Relaxed structures from a DFT study of these cases:
- W on In's site with added H near the interface of amorphous HfO2 on amorphous In3GaZn2O8
- W on In's site near the interface of amorphous HfO2 on amorphous In3GaZn2O8

They can include metastable forms and reference structures, such as a clean host or a free molecule. Learned potentials proposed many of the starting structures, and made any amorphous part.

A periodic cell (Ga10Hf40In29O160WZn20, charge +3), relaxed in HSE06:
260
Lattice="11 0 0 0 11 0 0 0 26.6804" pbc="T T T"
O 4.345 5.791 0.336
In 1.718 9.244 0.259
O 5.046 0.054 0.542
O 3.473 8.292 0.732
Ga 0.828 4.085 0.758
O 10.512 5.406 0.934
In 9.654 1.826 0.953
Zn 5.019 1.917 1.086
O 0.416 7.794 1.135
O 7.025 5.33 1.423
Zn 6.904 7.408 1.409
O 7.426 9.656 1.458
O 8.86 7.363 1.581
In 9.588 9.416 1.787
In 1.895 0.953 1.883
O 0.587 2.598 1.923
In 4.846 9.525 1.943
O 0.669 10.236 1.887
O 1.939 5.077 1.971
Zn 7.178 0.458 2.125
In 3.65 6.543 2.109
In 8.886 5.282 2.337
O 3.532 2.17 2.412
Zn 5.905 4.149 2.392
Ga 0.721 6.459 2.409
O 9.199 0.434 2.49
O 6.405 2.301 2.492
O 9.151 3.226 2.795
O 5.382 7.639 2.77
O 3.096 10.425 2.9
Zn 2.994 3.829 3.239
O 2.103 7.353 3.302
O 4.594 5.033 3.453
O 5.768 10.734 3.509
In 1.5 9.262 3.631
O 10.488 5.96 3.674
Zn 4.201 0.863 3.791
Zn 7.736 2.367 3.91
O 10.225 9.106 3.891
In 10.961 3.381 3.986
O 7.893 5.65 4.242
O 0.594 1.323 4.337
In 9.914 0.12 4.509
In 5.768 6.572 4.627
O 1.814 3.979 4.74
In 9.223 7.396 4.664
O 7.992 0.663 4.98
O 7.263 8.075 4.98
In 6.608 9.945 5.253
O 3.453 1.395 5.457
O 7.054 3.068 5.632
O 3.813 6.902 5.638
O 9.799 3.712 5.683
O 1.814 9.374 5.684
Ga 8.099 4.623 5.796
In 2.535 5.298 6.124
In 1.497 1.153 6.214
O 6.262 5.42 6.302
O 4.7 9.748 6.272
Ga 3.319 8.499 6.371
Zn 5.373 3.568 6.545
O 10.619 0.012 6.552
O 9.938 7.878 6.57
Ga 4.243 0.455 6.817
In 7.581 1.425 6.941
Zn 0.321 9.177 6.95
O 7.298 10.373 7.206
O 3.772 4.184 7.347
O 5.518 1.638 7.402
O 8.721 5.314 7.486
O 1.016 5.444 7.506
In 10.533 3.926 7.687
O 2.74 0.329 7.872
O 0.797 2.199 7.942
Ga 9.231 7.011 7.967
O 8.996 2.328 8.103
Zn 6.654 5.93 8.066
O 2.748 8.125 8.094
In 10.265 0.593 8.541
O 7.567 7.478 8.808
Zn 1.527 6.731 8.854
O 0.467 9.697 8.913
In 6.949 9.559 9.026
O 6.257 4.33 9.08
In 4.217 4.313 9.348
O 10.513 7.05 9.35
Zn 5.365 1.23 9.37
Zn 2.096 1.828 9.366
In 2.655 9.789 9.353
O 8.938 10.068 9.63
O 4.966 10.304 9.664
O 7.207 1.317 9.77
In 7.949 3.36 9.807
O 9.973 4.226 9.809
O 3.945 2.369 9.901
O 5.027 6.956 10.021
O 2.846 5.618 10.22
Ga 10.282 8.862 10.162
O 10.366 1.108 10.526
O 1.986 7.886 10.698
O 2.387 0.269 10.77
Ga 9.793 5.871 10.801
O 1.58 2.838 11.101
In 7.03 7.08 11.089
In 8.428 0.561 11.248
O 7.99 5.284 11.237
W 3.711 7.163 11.221
O 6.797 9.124 11.173
O 9.154 7.654 11.29
In 10.559 2.939 11.599
Ga 5.329 10.142 11.615
O 3.918 8.876 11.719
Zn 0.761 0.304 11.795
O 8.483 2.684 11.804
O 10.922 9.495 11.894
In 3.602 1.813 11.951
In 2.007 4.599 12.053
O 10.935 5.236 12.136
O 3.975 3.914 12.219
O 5.519 0.888 12.253
O 5.27 6.665 12.499
O 2.766 6.483 12.799
In 1.314 8.225 12.792
Zn 7.975 4.181 12.953
O 10.863 1.412 13.127
In 9.137 8.747 13.08
O 8.223 10.662 13.075
Ga 4.857 5.018 13.349
O 2.642 0.92 13.562
O 5.289 9.849 13.669
O 10.703 7.445 13.811
O 1.21 3.866 13.926
O 6.334 4.112 13.863
O 7.716 7.552 13.934
Zn 5.891 8.027 14.012
Hf 6.374 0.452 14.315
O 9.216 4.487 14.396
Hf 10.954 5.503 14.363
Zn 3.418 10.315 14.379
O 2.41 8.603 14.493
Zn 9.787 0.647 14.675
Hf 1.19 1.942 14.7
O 5.191 1.914 15.145
O 4.267 5.321 15.075
O 8.077 0.457 15.432
O 0.505 10.851 15.359
O 10.45 2.36 15.647
Zn 8.236 6.704 15.574
Hf 3.198 7.05 15.563
O 1.473 5.969 15.728
O 4.982 7.992 15.702
Hf 5.797 3.898 15.855
O 2.442 2.297 16.244
O 9.982 5.922 16.196
O 5.838 10.75 16.189
O 3.103 10.639 16.295
O 7.468 2.813 16.406
Hf 9.273 3.809 16.44
O 6.905 5.477 16.408
Hf 1.326 9.755 16.8
Hf 4.313 1.157 16.897
O 7.694 7.971 17.039
O 2.503 7.872 17.291
Hf 5.865 8.954 17.265
Hf 7.81 0.939 17.37
O 4.567 3.397 17.366
O 10.813 8.267 17.397
O 0.169 4.119 17.542
Hf 0.595 6.344 17.61
O 9.512 10.712 17.692
Hf 2.069 3.311 17.912
O 9.262 2.123 18.232
O 8.677 4.69 18.179
O 5.952 1.287 18.328
Hf 7.113 6.027 18.376
Hf 9.073 8.83 18.374
O 5.343 7.417 18.461
O 4.528 9.939 18.545
O 7.252 10.055 18.538
O 1.288 10.717 18.515
O 3.364 1.854 18.698
O 2.17 5.215 18.657
O 0.906 2.185 19.137
Hf 10.491 0.611 19.277
O 6.002 4.79 19.292
Hf 10.083 3.723 19.44
Hf 5.244 2.997 19.482
O 10.709 5.913 19.481
O 8.37 7.22 19.507
Hf 3.679 8.197 19.488
O 1.574 7.784 19.813
O 10.047 9.525 20.014
Hf 5.911 10.743 20.071
Hf 2.505 0.725 20.167
O 6.839 2.437 20.521
Hf 1.563 5.83 20.629
O 3.671 6.544 20.641
O 9.83 2.003 20.706
O 8.705 4.539 20.694
O 4.528 1.07 20.76
O 2.736 9.777 20.797
O 5.077 9.06 20.934
O 0.634 0.237 21.033
O 0.485 4.049 21.038
O 4.316 3.709 21.164
Hf 9.322 6.363 21.159
Hf 0.726 9.111 21.231
O 7.349 10.653 21.394
O 2.304 1.98 21.761
O 0.13 7.008 21.874
Hf 7.522 3.501 21.999
Hf 0.311 2.201 22.109
O 8.064 7.62 22.108
Hf 4.413 5.516 22.254
O 6.431 5.218 22.392
O 2.278 5.67 22.526
Hf 4.172 2.187 22.691
Hf 3.908 9.177 22.653
Hf 8.23 9.533 22.68
O 10.241 9.416 22.814
O 1.976 8.589 22.854
O 4.215 0.075 23.146
O 8.879 5.362 23.062
O 6.22 2.383 23.266
O 8.924 2.63 23.284
O 4.799 7.395 23.28
O 0.597 0.712 23.727
O 4.049 4.075 23.651
O 0.445 3.293 23.835
Hf 7.287 6.587 23.805
Hf 1.362 6.877 23.83
O 7.298 8.645 24.271
O 8.628 10.918 24.269
O 3.228 1.863 24.594
Hf 9.723 4.242 24.572
Hf 7.551 1.714 24.68
Hf 10.53 10.271 24.701
O 10.953 5.929 24.923
O 3.764 9.227 24.864
O 6.152 0.208 24.951
O 5.774 5.829 25.003
O 2.82 6.316 25.05
O 0.598 8.52 25.25
Hf 4.143 0.146 25.282
Hf 1.177 1.931 25.261
O 8.046 3.513 25.492
O 8.448 6.235 25.477
Hf 3.842 4.356 25.617
Hf 4.501 7.403 25.593
Hf 7.312 9.887 26.056
O 10.857 0.597 26.202
O 10.598 3.143 26.215
O 9.315 9.16 26.221
O 2.168 3.519 26.307
Zn 6.767 4.7 26.298
O 5.276 3.223 26.41
Hf 10.046 7.128 26.37
O 2.379 0.295 26.502
O 6.042 8.324 26.556
O 7.948 0.971 26.661

A periodic cell (Ga10Hf40In29O160WZn20, charge +2, net moment 1 μB), relaxed in HSE06:
260
Lattice="11 0 0 0 11 0 0 0 26.6804" pbc="T T T"
O 4.348 5.796 0.329
In 1.721 9.248 0.262
O 5.047 0.054 0.539
O 3.48 8.297 0.723
Ga 0.83 4.085 0.761
O 10.513 5.405 0.929
In 9.653 1.828 0.959
Zn 5.037 1.912 1.102
O 0.419 7.793 1.128
O 7.036 5.329 1.421
Zn 6.908 7.409 1.412
O 7.429 9.668 1.46
O 8.863 7.366 1.571
In 9.597 9.413 1.79
In 1.903 0.954 1.895
O 0.595 2.596 1.922
In 4.85 9.529 1.945
O 0.679 10.234 1.888
O 1.943 5.078 1.97
In 3.657 6.544 2.105
Zn 7.194 0.449 2.186
In 8.896 5.282 2.345
O 3.544 2.169 2.427
Zn 5.923 4.148 2.4
Ga 0.731 6.464 2.408
O 9.214 0.428 2.489
O 6.429 2.302 2.499
O 9.164 3.223 2.796
O 5.385 7.642 2.761
O 3.102 10.424 2.902
Zn 3.01 3.835 3.255
O 2.112 7.367 3.282
O 4.604 5.042 3.434
O 5.765 10.733 3.518
In 1.506 9.267 3.648
O 10.494 5.975 3.668
Zn 4.196 0.857 3.817
Zn 7.744 2.399 3.941
O 10.233 9.105 3.888
In 10.981 3.37 3.999
O 7.902 5.642 4.241
O 0.606 1.309 4.339
In 9.917 0.116 4.519
In 5.765 6.574 4.633
O 1.83 3.989 4.748
In 9.227 7.396 4.67
O 7.267 8.084 4.93
O 7.994 0.669 4.966
In 6.608 9.942 5.264
O 3.441 1.34 5.484
O 3.811 6.895 5.633
O 7.069 3.075 5.669
O 9.81 3.715 5.676
O 1.821 9.358 5.698
Ga 8.102 4.633 5.815
In 1.501 1.109 6.235
In 2.559 5.278 6.173
O 6.283 5.453 6.305
O 4.712 9.72 6.288
Ga 3.323 8.479 6.403
O 9.925 7.886 6.572
O 10.627 10.992 6.551
Zn 5.444 3.584 6.729
Ga 4.235 0.417 6.859
In 7.592 1.413 6.949
Zn 0.335 9.154 6.976
O 7.344 10.355 7.19
O 5.527 1.594 7.397
O 3.793 4.218 7.421
O 8.741 5.307 7.489
O 1.004 5.465 7.503
In 10.556 3.926 7.682
O 2.735 0.284 7.911
O 0.818 2.193 7.942
Ga 9.215 7.01 7.965
O 9.033 2.304 8.085
Zn 6.613 5.928 8.097
O 2.75 8.106 8.116
In 10.287 0.579 8.548
O 7.542 7.483 8.784
O 6.294 4.164 8.881
Zn 1.529 6.71 8.916
O 0.457 9.693 8.922
In 6.955 9.586 9.024
Zn 5.373 1.273 9.382
Zn 2.139 1.836 9.358
In 4.269 4.42 9.432
O 10.486 7.045 9.351
In 2.648 9.732 9.44
O 8.941 10.062 9.635
O 4.989 10.335 9.636
O 7.229 1.29 9.742
In 7.978 3.339 9.772
O 9.991 4.215 9.799
O 3.965 2.428 9.903
O 5.057 6.52 10.033
O 2.728 5.625 10.235
Ga 10.274 8.845 10.17
O 10.369 1.114 10.527
O 1.913 7.946 10.737
O 2.39 0.291 10.782
Ga 9.765 5.86 10.792
In 6.97 7.046 11.036
O 1.594 2.837 11.129
In 8.435 0.558 11.243
O 7.961 5.249 11.186
O 6.782 9.1 11.155
W 3.715 7.109 11.258
O 9.115 7.627 11.291
In 10.565 2.943 11.596
O 3.936 8.875 11.62
Ga 5.319 10.136 11.591
Zn 0.756 0.305 11.788
O 8.486 2.677 11.791
In 3.599 1.849 11.939
O 10.847 9.525 11.907
In 1.989 4.629 12.049
O 10.879 5.204 12.144
O 5.507 0.889 12.239
O 3.994 3.979 12.176
O 5.312 6.734 12.553
In 1.273 8.223 12.758
Zn 7.979 4.176 12.928
O 2.697 6.502 12.871
O 10.856 1.409 13.134
In 9.098 8.75 13.061
O 8.161 10.672 13.062
Ga 4.883 5.057 13.329
O 2.655 0.965 13.571
O 5.26 9.866 13.674
O 6.339 4.116 13.846
O 10.672 7.443 13.809
O 1.202 3.874 13.921
O 7.712 7.619 14.012
Zn 5.876 8.049 14.015
Hf 6.373 0.447 14.287
O 9.188 4.507 14.401
Hf 10.936 5.512 14.351
Zn 3.396 10.334 14.359
O 2.35 8.654 14.485
Zn 9.79 0.663 14.686
Hf 1.191 1.963 14.688
O 5.197 1.921 15.134
O 4.272 5.326 15.056
O 8.079 0.458 15.422
O 0.506 10.877 15.373
Hf 3.162 7.051 15.473
O 10.445 2.383 15.644
Zn 8.25 6.713 15.587
O 1.463 5.949 15.723
O 4.938 8 15.706
Hf 5.795 3.906 15.833
O 2.445 2.314 16.238
O 9.984 5.926 16.205
O 5.851 10.763 16.195
O 3.111 10.652 16.294
O 7.464 2.817 16.404
Hf 9.265 3.82 16.437
O 6.906 5.477 16.409
Hf 1.337 9.751 16.776
Hf 4.318 1.174 16.88
O 7.673 7.966 17.06
O 2.462 7.851 17.236
Hf 5.846 8.954 17.251
Hf 7.8 0.937 17.355
O 4.582 3.402 17.36
O 10.799 8.275 17.395
O 0.165 4.122 17.55
Hf 0.613 6.366 17.596
O 9.499 10.712 17.69
Hf 2.061 3.318 17.906
O 9.259 2.121 18.23
O 8.669 4.69 18.186
O 5.946 1.29 18.329
Hf 7.106 6.031 18.372
Hf 9.062 8.831 18.372
O 5.336 7.42 18.465
O 4.52 9.934 18.548
O 7.242 10.056 18.54
O 1.287 10.708 18.508
O 3.364 1.866 18.693
O 2.177 5.215 18.663
O 0.906 2.181 19.131
Hf 10.49 0.61 19.263
O 5.997 4.798 19.303
Hf 10.082 3.723 19.432
Hf 5.242 3.002 19.473
O 10.714 5.918 19.479
O 8.367 7.217 19.509
Hf 3.688 8.197 19.495
O 1.582 7.786 19.803
O 10.042 9.523 20.014
Hf 5.91 10.746 20.061
Hf 2.503 0.725 20.152
O 6.835 2.439 20.518
Hf 1.563 5.829 20.622
O 3.673 6.545 20.648
O 9.832 2 20.702
O 8.712 4.537 20.699
O 4.524 1.071 20.754
O 2.737 9.781 20.799
O 5.077 9.058 20.935
O 0.634 0.237 21.026
O 0.488 4.047 21.034
O 4.317 3.711 21.165
Hf 9.327 6.364 21.151
Hf 0.728 9.113 21.222
O 7.34 10.653 21.396
O 2.303 1.978 21.753
O 0.133 7.012 21.87
Hf 7.519 3.502 21.994
Hf 0.312 2.199 22.101
O 8.069 7.622 22.106
Hf 4.413 5.515 22.256
O 6.433 5.22 22.392
O 2.276 5.667 22.524
Hf 4.171 2.186 22.684
Hf 3.908 9.181 22.651
Hf 8.232 9.534 22.675
O 10.245 9.418 22.811
O 1.978 8.59 22.851
O 4.218 0.079 23.145
O 8.884 5.366 23.062
O 6.218 2.384 23.263
O 8.924 2.632 23.278
O 4.8 7.399 23.279
O 0.6 0.713 23.725
O 4.05 4.073 23.652
O 0.443 3.291 23.831
Hf 7.292 6.59 23.803
Hf 1.364 6.878 23.825
O 7.303 8.649 24.268
O 8.632 10.921 24.26
O 3.227 1.863 24.59
Hf 9.725 4.244 24.568
Hf 7.555 1.715 24.676
Hf 10.532 10.271 24.699
O 6.155 0.211 24.948
O 10.956 5.931 24.919
O 3.768 9.232 24.861
O 5.778 5.831 25
O 2.824 6.321 25.044
O 0.602 8.523 25.247
Hf 4.145 0.151 25.283
Hf 1.176 1.931 25.261
O 8.043 3.518 25.482
O 8.45 6.237 25.474
Hf 3.845 4.357 25.619
Hf 4.506 7.408 25.59
Hf 7.316 9.897 26.062
O 10.86 0.597 26.199
O 10.597 3.142 26.215
O 9.317 9.164 26.219
O 2.167 3.525 26.301
Zn 6.768 4.701 26.299
O 5.272 3.223 26.419
Hf 10.047 7.129 26.369
O 2.382 0.302 26.504
O 7.958 0.975 26.647
O 6.05 8.325 26.553

A periodic cell (Ga10Hf40In29O160WZn20, charge +2, net moment 1 μB), relaxed in HSE06:
260
Lattice="11 0 0 0 11 0 0 0 26.6804" pbc="T T T"
O 4.341 5.792 0.332
In 1.714 9.241 0.252
O 5.038 0.053 0.534
O 3.47 8.292 0.725
Ga 0.825 4.08 0.758
O 10.506 5.401 0.935
In 9.651 1.821 0.957
Zn 5.027 1.91 1.093
O 0.411 7.792 1.13
O 7.026 5.324 1.423
Zn 6.897 7.401 1.406
O 7.418 9.662 1.457
O 8.852 7.36 1.572
In 9.579 9.413 1.786
In 1.9 0.953 1.867
O 0.585 2.591 1.921
In 4.846 9.524 1.938
O 0.66 10.241 1.87
O 1.936 5.076 1.966
In 3.647 6.542 2.108
Zn 7.179 0.452 2.163
In 8.883 5.279 2.348
O 3.534 2.169 2.416
Zn 5.905 4.144 2.393
Ga 0.717 6.457 2.406
O 9.194 0.43 2.497
O 6.413 2.299 2.503
O 9.15 3.221 2.804
O 5.379 7.637 2.764
O 3.09 10.424 2.882
Zn 2.994 3.83 3.247
O 2.097 7.363 3.286
O 4.594 5.034 3.442
O 5.757 10.729 3.513
In 1.483 9.27 3.614
O 10.48 5.971 3.671
Zn 4.184 0.852 3.804
Zn 7.729 2.384 3.943
O 10.211 9.103 3.881
In 10.961 3.366 4.004
O 7.884 5.641 4.253
O 0.577 1.312 4.35
In 9.896 0.11 4.526
In 5.761 6.568 4.634
O 1.81 3.999 4.735
In 9.219 7.394 4.675
O 7.974 0.663 4.994
O 7.258 8.079 4.96
In 6.594 9.941 5.267
O 3.431 1.373 5.465
O 3.8 6.898 5.615
O 7.043 3.071 5.669
O 9.787 3.71 5.684
O 1.8 9.405 5.656
Ga 8.086 4.63 5.825
In 1.482 1.091 6.228
In 2.535 5.29 6.155
O 6.261 5.447 6.327
Ga 3.296 8.499 6.342
O 4.684 9.74 6.255
Zn 5.39 3.582 6.637
O 9.939 7.867 6.574
O 10.598 10.978 6.558
Ga 4.223 0.441 6.832
In 7.558 1.41 6.972
Zn 0.344 9.147 6.975
O 7.272 10.356 7.227
O 5.497 1.616 7.421
O 3.773 4.202 7.391
O 8.718 5.303 7.501
O 0.995 5.438 7.505
In 10.531 3.912 7.69
O 2.722 0.285 7.879
O 0.788 2.176 7.941
Ga 9.223 7.001 7.973
O 2.661 8.126 8.025
O 8.993 2.314 8.104
Zn 6.596 5.961 8.111
In 10.255 0.575 8.55
O 7.574 7.483 8.812
Zn 1.526 6.702 8.886
O 0.441 9.701 8.92
O 6.24 4.295 9.044
In 6.924 9.546 9.056
Zn 5.345 1.175 9.402
Zn 2.078 1.808 9.378
In 4.204 4.292 9.414
O 10.497 7.044 9.358
In 2.637 9.741 9.388
O 8.921 10.06 9.65
O 4.91 10.249 9.68
O 7.193 1.312 9.756
In 7.945 3.362 9.802
O 9.973 4.22 9.802
O 3.935 2.333 9.893
O 5.058 6.974 9.932
O 2.801 5.597 10.201
Ga 10.279 8.855 10.178
O 10.356 1.115 10.529
O 2.003 7.923 10.632
O 2.362 0.278 10.766
Ga 9.79 5.87 10.8
O 1.599 2.869 11.119
In 7.041 7.099 11.125
W 3.752 7.167 11.145
In 8.409 0.56 11.241
O 7.985 5.285 11.211
O 6.757 9.137 11.191
O 9.154 7.659 11.312
In 10.572 2.954 11.591
Ga 5.232 10.079 11.656
Zn 0.746 0.307 11.793
O 8.483 2.685 11.796
In 3.586 1.822 11.948
O 10.944 9.492 11.901
O 3.84 8.876 11.984
In 2.028 4.66 12.058
O 10.905 5.208 12.14
O 5.484 0.847 12.237
O 4.003 3.934 12.166
O 5.332 6.702 12.5
In 1.409 8.27 12.784
Zn 8.005 4.195 12.94
O 2.688 6.545 12.856
O 10.883 1.437 13.127
In 9.188 8.757 13.105
O 8.248 10.673 13.072
Ga 4.891 5.049 13.286
O 2.659 0.933 13.578
O 6.349 4.111 13.822
O 10.756 7.465 13.808
O 5.354 9.878 13.773
O 1.238 3.894 13.929
O 7.743 7.582 13.946
Zn 5.894 8.019 13.996
Hf 6.414 0.473 14.301
O 9.219 4.532 14.398
Hf 10.978 5.533 14.359
Zn 3.457 10.316 14.368
O 2.33 8.675 14.625
Zn 9.815 0.681 14.667
Hf 1.219 1.977 14.688
O 4.292 5.33 15.025
O 5.202 1.927 15.123
O 8.117 0.456 15.421
O 0.524 10.895 15.372
Hf 3.196 7.045 15.518
O 10.471 2.399 15.636
Zn 8.259 6.705 15.562
O 4.977 7.994 15.7
Hf 5.811 3.91 15.809
O 1.492 5.952 15.761
O 2.465 2.333 16.239
O 10.004 5.935 16.208
O 5.912 10.81 16.238
O 3.152 10.674 16.298
O 7.48 2.812 16.38
Hf 9.278 3.824 16.431
O 6.923 5.477 16.394
Hf 1.38 9.749 16.734
Hf 4.348 1.195 16.888
O 7.695 7.974 17.03
Hf 5.867 8.965 17.248
O 2.548 7.84 17.305
Hf 7.804 0.928 17.352
O 4.623 3.405 17.353
O 10.838 8.278 17.382
O 0.167 4.123 17.56
Hf 0.62 6.364 17.619
O 9.503 10.706 17.681
Hf 2.058 3.316 17.911
O 9.269 2.115 18.223
O 8.668 4.681 18.183
O 5.965 1.297 18.351
Hf 7.11 6.033 18.362
Hf 9.085 8.824 18.352
O 5.359 7.424 18.456
O 4.532 9.931 18.546
O 7.257 10.043 18.547
O 1.307 10.704 18.484
O 3.379 1.882 18.695
O 2.182 5.206 18.676
O 0.915 2.169 19.127
Hf 10.506 0.598 19.246
O 6.004 4.813 19.31
Hf 10.075 3.71 19.432
Hf 5.256 3.011 19.475
O 10.709 5.906 19.486
O 8.376 7.215 19.494
Hf 3.67 8.182 19.452
O 1.56 7.766 19.794
O 10.053 9.515 19.999
Hf 2.516 0.711 20.134
Hf 5.916 10.733 20.063
O 6.841 2.458 20.531
Hf 1.559 5.818 20.629
O 3.665 6.553 20.644
O 9.842 1.983 20.694
O 8.716 4.531 20.704
O 4.532 1.064 20.753
O 2.74 9.758 20.775
O 5.085 9.054 20.931
O 0.648 0.223 21.012
O 0.493 4.032 21.03
Hf 9.321 6.362 21.145
O 4.313 3.71 21.162
Hf 0.729 9.103 21.212
O 7.347 10.661 21.4
O 2.31 1.964 21.741
O 0.126 7.001 21.876
Hf 7.518 3.512 22.009
Hf 0.321 2.186 22.088
O 8.063 7.619 22.102
Hf 4.407 5.513 22.248
O 6.425 5.224 22.394
O 2.274 5.663 22.527
Hf 3.911 9.169 22.631
Hf 4.171 2.179 22.677
Hf 8.228 9.531 22.673
O 1.976 8.583 22.841
O 10.24 9.417 22.804
O 4.216 0.067 23.137
O 8.871 5.359 23.065
O 6.215 2.384 23.27
O 8.919 2.626 23.284
O 4.798 7.392 23.28
O 4.046 4.071 23.649
O 0.601 0.703 23.718
O 0.44 3.282 23.823
Hf 7.282 6.59 23.802
Hf 1.357 6.877 23.823
O 7.296 8.647 24.267
O 8.627 10.916 24.264
O 3.223 1.855 24.581
Hf 9.723 4.235 24.564
Hf 7.55 1.712 24.677
Hf 10.529 10.268 24.691
O 6.151 0.206 24.947
O 10.948 5.926 24.919
O 3.759 9.224 24.858
O 5.771 5.827 25.003
O 2.816 6.316 25.047
O 0.595 8.518 25.242
Hf 4.14 0.141 25.271
Hf 1.173 1.929 25.251
O 8.043 3.513 25.487
O 8.44 6.24 25.477
Hf 3.841 4.355 25.615
Hf 4.497 7.403 25.587
Hf 7.31 9.89 26.056
O 10.852 0.599 26.191
O 10.596 3.141 26.213
O 9.312 9.16 26.219
O 2.166 3.516 26.301
Zn 6.767 4.699 26.297
O 5.271 3.223 26.418
Hf 10.039 7.124 26.369
O 2.374 0.293 26.491
O 6.04 8.323 26.553
O 7.95 0.97 26.654
